Relaxed structures: SrCaPBr

Films of SrCaPBr with (110) faces were cut to different thicknesses. Each has the bulk's composition, and bare surfaces. Indices refer to the conventional cell of the ordered crystal (P4/mmm). The in-plane lattice was held at the bulk's, and all atoms relaxed.

The (110) surface of SrCaPBr (P4/mmm), 6.1 Å film, relaxed in PBEsol (Quantum ESPRESSO):
8
Lattice="5.8427 0 0 0 6.1166 0 0 0 16.0658" pbc="T T F"
P 0 0.945 6.404
Ca 2.921 0.945 6.435
Br 2.921 4.003 6.528
Sr 0 4.003 6.706
Sr 0 0.945 9.36
Br 2.921 0.945 9.538
Ca 2.921 4.003 9.631
P 0 4.003 9.662

The (110) surface of SrCaPBr (P4/mmm), 9.2 Å film, relaxed in PBEsol (Quantum ESPRESSO):
12
Lattice="5.8427 0 0 0 6.1166 0 0 0 19.1316" pbc="T T F"
Ca 2.921 0.945 6.444
P 0 0.945 6.464
Br 2.921 4.003 6.508
Sr 0 4.003 6.649
Sr 0 0.945 9.566
Br 2.921 0.945 9.566
P 0 4.003 9.566
Ca 2.921 4.003 9.566
Sr 0 4.003 12.482
Br 2.921 4.003 12.624
P 0 0.945 12.668
Ca 2.921 0.945 12.688

The (110) surface of SrCaPBr (P4/mmm), 12.3 Å film, relaxed in PBEsol (Quantum ESPRESSO):
16
Lattice="5.8427 0 0 0 6.1166 0 0 0 22.1974" pbc="T T F"
Ca 2.921 0.945 6.415
P 0 0.945 6.45
Br 2.921 4.003 6.488
Sr 0 4.003 6.68
Sr 0 0.945 9.535
Br 2.921 0.945 9.565
P 0 4.003 9.606
Ca 2.921 4.003 9.561
P 0 0.945 12.592
Ca 2.921 0.945 12.637
Br 2.921 4.003 12.632
Sr 0 4.003 12.662
Sr 0 0.945 15.518
Br 2.921 0.945 15.709
P 0 4.003 15.747
Ca 2.921 4.003 15.783
